Relaxed crystal structures

CsRh2Se2 (I4/mmm), relaxed in r2SCAN+rVV10:
{"group": "I4/mmm", "cell": {"a": 4.097, "c": 14.093}, "sites": [["Cs", "2a", 0, 0, 0], ["Rh", "4d", 0, 0.5, 0.25], ["Se", "4e", 0, 0, 0.347]]}

CsRh2Ge2 (I4/mmm), relaxed in r2SCAN+rVV10:
{"group": "I4/mmm", "cell": {"a": 4.138, "c": 14.314}, "sites": [["Cs", "2a", 0, 0, 0], ["Rh", "4d", 0, 0.5, 0.25], ["Ge", "4e", 0, 0, 0.3353]]}

RbRh2P2 (P4/nmm), relaxed in r2SCAN+rVV10:
{"group": "P4/nmm", "origin": 2, "cell": {"a": 4.031, "c": 12.825}, "sites": [["Rb", "2c", 0.25, 0.25, 0.2502], ["Rh", "2a", 0.75, 0.25, 0], ["Rh", "2c", 0.25, 0.25, 0.5838], ["P", "2b", 0.75, 0.25, 0.5], ["P", "2c", 0.25, 0.25, 0.9062]]}

RbRh2P2 (P4/mmm), relaxed in r2SCAN+rVV10:
{"group": "P4/mmm", "cell": {"a": 3.959, "c": 6.358}, "sites": [["Rb", "1a", 0, 0, 0], ["Rh", "2e", 0, 0.5, 0.5], ["P", "2h", 0.5, 0.5, 0.2968]]}
